Relaxed structures: P42/nmc HfO2(100) on R-3c TeO3(11-20)

2 cells of HfO2(100) on 1 of TeO3(11-20), with [001] along [1-10-1]; the film is strained by +4.2% and −4.0% in the plane and +0.2% along its normal. The learned potential PET-MAD placed the film on the substrate, for up to three pairs of terminations. DFT then relaxed up to 6 Å on each side of the interface, with the rest of the substrate held and the rest of the film rigid, and the same atoms of each slab alone.

The interface (22 Hf, 92 O and 16 Te atoms), relaxed in r2SCAN+rVV10:
130
Lattice="5.1811 0 0 0.579 7.096 0 0 0 53.76" pbc="T T F"
O 3.327 4.416 6.966
O 1.818 4.467 7.297
O 2.726 1.899 7.919
Te 3.163 7.064 8.622
Te 2.901 3.609 8.703
O 0.891 0.454 9.38
O 4.621 3.082 9.4
O 3.08 5.298 9.557
O 3.573 0.554 10.161
O 1.904 2.973 10.22
O 0.465 5.318 10.338
Te 0.29 3.552 11.083
Te 0.582 7.089 11.07
O 5.314 1.767 11.776
O 3.825 4.05 11.927
O 2.226 6.601 11.924
O 4.799 6.564 12.643
O 1.243 4.079 12.662
O 2.733 1.775 12.813
Te 2.591 0 13.541
Te 2.88 3.548 13.541
O 3.025 5.322 14.228
O 0.972 0.499 14.419
O 4.499 3.049 14.419
O 3.562 0.499 15.105
O 1.908 3.049 15.105
O 0.434 5.322 15.296
Te 0 0 15.983
Te 0.29 3.548 15.983
O 0.145 1.774 16.669
O 3.852 4.047 16.86
O 2.198 6.597 16.86
O 1.261 4.047 17.547
O 4.788 6.597 17.547
O 2.735 1.774 17.738
Te 2.591 0 18.424
Te 2.88 3.548 18.424
O 3.025 5.322 19.111
O 0.972 0.499 19.302
O 4.499 3.049 19.302
O 3.562 0.499 19.988
O 1.908 3.049 19.988
O 0.434 5.322 20.179
Te 0 0 20.866
Te 0.29 3.548 20.866
O 5.313 1.783 21.561
O 3.851 4.083 21.713
O 2.188 6.601 21.753
O 4.753 6.604 22.431
O 1.261 4.04 22.454
O 2.723 1.789 22.624
Te 2.926 3.557 23.276
Te 2.546 0.011 23.352
O 2.972 5.306 24.015
O 0.914 0.49 24.223
O 4.546 3.059 24.18
O 3.522 0.51 24.889
O 2.089 3.046 24.947
O 5.471 5.299 25.071
Te 0.458 3.536 25.697
Te 5.679 7.086 25.874
O 5.168 1.878 26.417
O 2.087 6.715 26.711
O 1.115 4.026 27.345
O 4.679 6.632 27.354
O 3.516 1.776 28.534
Hf 2.967 7.069 28.501
O 1.087 1.518 28.914
O 3.306 5.052 28.945
Hf 2.266 3.273 28.958
Hf 4.733 1.459 30.216
O 0.874 3.572 30.417
O 1.114 6.596 30.394
O 3.803 7.088 30.487
O 3.492 3.175 30.699
Hf 4.593 5.134 30.662
O 5.292 1.514 32.194
O 3.141 5.139 32.22
Hf 1.948 3.402 32.325
Hf 2.129 6.973 32.278
O 0.516 5.105 32.395
O 2.617 1.542 32.549
Hf 4.301 1.454 34.095
O 0.872 3.325 34.095
O 3.436 3.32 34.096
Hf 4.591 5.002 34.095
O 1.161 6.873 34.095
O 3.725 6.868 34.096
O 0.142 1.554 35.881
O 2.758 1.555 35.882
Hf 1.892 3.42 35.882
O 0.431 5.102 35.881
O 3.048 5.103 35.882
Hf 2.182 6.968 35.882
Hf 4.301 1.454 37.667
O 0.872 3.325 37.667
O 3.436 3.32 37.669
Hf 4.591 5.002 37.667
O 1.161 6.873 37.667
O 3.725 6.868 37.669
O 0.142 1.554 39.453
O 2.758 1.555 39.454
Hf 1.892 3.42 39.454
O 0.431 5.102 39.453
O 3.048 5.103 39.454
Hf 2.182 6.968 39.454
Hf 4.301 1.454 41.24
O 0.872 3.325 41.24
O 3.436 3.32 41.241
Hf 4.591 5.002 41.24
O 1.161 6.873 41.24
O 3.725 6.868 41.241
O 2.734 1.586 42.926
Hf 1.953 3.465 42.925
O 3.024 5.134 42.926
Hf 2.242 7.013 42.925
O 5.29 1.461 43.088
O 5.579 5.009 43.088
O 1.117 3.254 44.836
O 1.407 6.802 44.836
O 3.734 3.336 44.893
O 4.024 6.884 44.893
Hf 4.745 1.503 45.136
Hf 5.035 5.051 45.136
Hf 2.36 3.342 46.404
Hf 2.649 6.89 46.404
O 0.869 1.524 46.69
O 3.326 1.511 46.738
O 1.158 5.072 46.69
O 3.616 5.059 46.738

The strained slab of P42/nmc HfO2(100) alone (22 Hf and 44 O atoms), relaxed in r2SCAN+rVV10:
66
Lattice="5.1811 0 0 0.579 7.096 0 0 0 32" pbc="T T F"
O 3.332 1.507 6.947
O 3.622 5.055 6.947
O 0.871 1.515 6.988
O 1.161 5.063 6.988
Hf 2.36 3.334 7.275
Hf 2.649 6.882 7.275
Hf 4.742 1.498 8.542
Hf 5.032 5.046 8.542
O 1.107 3.247 8.832
O 3.726 3.331 8.791
O 1.396 6.795 8.832
O 4.016 6.879 8.791
O 0.119 1.464 10.584
O 0.409 5.012 10.584
O 2.738 1.572 10.742
Hf 1.951 3.449 10.742
O 3.027 5.12 10.742
Hf 2.24 6.997 10.742
Hf 4.297 1.444 12.428
O 0.868 3.316 12.428
O 3.432 3.311 12.429
Hf 4.587 4.992 12.428
O 1.157 6.864 12.428
O 3.721 6.859 12.429
O 0.138 1.545 14.214
O 2.754 1.545 14.215
Hf 1.888 3.411 14.215
O 0.427 5.093 14.214
O 3.043 5.093 14.215
Hf 2.178 6.959 14.215
Hf 4.297 1.444 16
O 0.868 3.316 16
O 3.432 3.311 16.002
Hf 4.587 4.992 16
O 1.157 6.864 16
O 3.721 6.859 16.002
O 0.138 1.545 17.787
O 2.754 1.545 17.787
Hf 1.888 3.411 17.787
O 0.427 5.093 17.787
O 3.043 5.093 17.787
Hf 2.178 6.959 17.787
Hf 4.297 1.444 19.573
O 0.868 3.316 19.573
O 3.432 3.311 19.574
Hf 4.587 4.992 19.573
O 1.157 6.864 19.573
O 3.721 6.859 19.574
O 2.73 1.577 21.259
Hf 1.949 3.456 21.258
O 3.019 5.125 21.259
Hf 2.238 7.004 21.258
O 5.286 1.452 21.421
O 5.575 5 21.421
O 1.113 3.245 23.169
O 3.73 3.326 23.226
O 1.403 6.793 23.169
O 4.02 6.874 23.226
Hf 4.741 1.494 23.469
Hf 5.031 5.042 23.469
Hf 2.356 3.333 24.738
Hf 2.645 6.881 24.738
O 0.865 1.515 25.023
O 1.154 5.063 25.023
O 3.322 1.501 25.071
O 3.612 5.049 25.071

The interface (22 Hf, 92 O and 16 Te atoms), relaxed in r2SCAN+rVV10:
130
Lattice="5.1811 0 0 0.579 7.096 0 0 0 53.76" pbc="T T F"
O 2.019 4.257 7.181
O 4.05 6.38 7.194
O 2.733 1.771 7.916
Te 2.809 3.589 8.639
Te 3.241 7.051 8.64
O 0.915 0.445 9.344
O 4.555 3.103 9.342
O 3.019 5.32 9.526
O 3.601 0.578 10.181
O 1.87 2.97 10.182
O 5.611 5.321 10.301
Te 5.442 3.556 11.037
Te 0.605 7.085 11.035
O 5.324 1.774 11.738
O 3.806 4.053 11.89
O 2.241 6.593 11.891
O 1.24 4.075 12.614
O 4.812 6.572 12.617
O 2.736 1.774 12.781
Te 2.591 0 13.507
Te 2.88 3.548 13.507
O 3.025 5.322 14.193
O 0.972 0.499 14.384
O 4.499 3.049 14.384
O 3.562 0.499 15.071
O 1.908 3.049 15.071
O 0.434 5.322 15.262
Te 0 0 15.948
Te 0.29 3.548 15.948
O 0.145 1.774 16.635
O 3.852 4.047 16.826
O 2.198 6.597 16.826
O 1.261 4.047 17.512
O 4.788 6.597 17.512
O 2.735 1.774 17.703
Te 2.591 0 18.39
Te 2.88 3.548 18.39
O 3.025 5.322 19.076
O 0.972 0.499 19.267
O 4.499 3.049 19.267
O 3.562 0.499 19.954
O 1.908 3.049 19.954
O 0.434 5.322 20.145
Te 0 0 20.831
Te 0.29 3.548 20.831
O 5.32 1.783 21.528
O 3.825 4.052 21.686
O 2.207 6.601 21.736
O 1.214 4.075 22.43
O 4.795 6.589 22.389
O 2.708 1.786 22.601
Te 2.629 0 23.331
Te 2.841 3.559 23.25
O 3.114 5.284 23.991
O 4.478 3.02 24.077
O 0.998 0.475 24.168
O 3.676 0.442 24.848
O 1.943 3.052 24.936
O 0.647 5.283 25.109
Te 5.374 3.534 25.613
Te 0.723 7.088 25.851
O 5.22 1.848 26.374
O 2.353 6.939 26.671
O 4.198 4.088 26.918
O 4.945 6.637 27.364
O 1.819 2.104 28.361
Hf 2.793 0.209 28.472
Hf 3.22 3.55 28.692
O 2.404 5.415 28.765
O 4.225 1.788 28.895
Hf 0.6 2.055 30.105
O 4.644 3.957 30.148
O 4.648 6.754 30.19
O 1.566 0.285 30.339
Hf 1.11 5.518 30.429
O 2.004 3.555 30.476
O 4.995 1.948 31.998
O 2.584 5.465 32.042
Hf 3.231 0.018 32.079
Hf 3.532 3.572 32.132
O 5.221 5.394 32.203
O 2.48 1.869 32.31
O 1.708 0.118 33.898
O 4.272 0.113 33.896
Hf 0.843 1.984 33.896
O 1.998 3.666 33.898
O 4.562 3.661 33.896
Hf 1.132 5.532 33.896
Hf 3.252 0.018 35.683
O 2.386 1.883 35.684
O 5.003 1.884 35.683
Hf 3.542 3.566 35.683
O 2.675 5.431 35.684
O 5.292 5.432 35.683
O 1.708 0.118 37.47
O 4.272 0.113 37.469
Hf 0.843 1.984 37.469
O 1.998 3.666 37.47
O 4.562 3.661 37.469
Hf 1.132 5.532 37.469
Hf 3.252 0.018 39.256
O 2.386 1.883 39.256
O 5.003 1.884 39.255
Hf 3.542 3.566 39.256
O 2.675 5.431 39.256
O 5.292 5.432 39.255
O 1.708 0.118 41.043
O 4.272 0.113 41.041
Hf 0.843 1.984 41.041
O 1.998 3.666 41.043
O 4.562 3.661 41.041
Hf 1.132 5.532 41.041
O 2.41 1.852 42.728
Hf 3.481 3.52 42.726
O 2.7 5.4 42.728
Hf 3.77 7.069 42.726
O 5.036 1.977 42.89
O 5.325 5.525 42.89
O 4.027 0.184 44.638
O 4.317 3.732 44.638
O 1.409 0.102 44.694
O 1.699 3.65 44.694
Hf 0.399 1.935 44.938
Hf 0.689 5.483 44.938
Hf 2.784 0.096 46.206
Hf 3.074 3.644 46.206
O 1.818 1.927 46.54
O 4.275 1.913 46.492
O 2.107 5.475 46.54
O 4.565 5.462 46.492
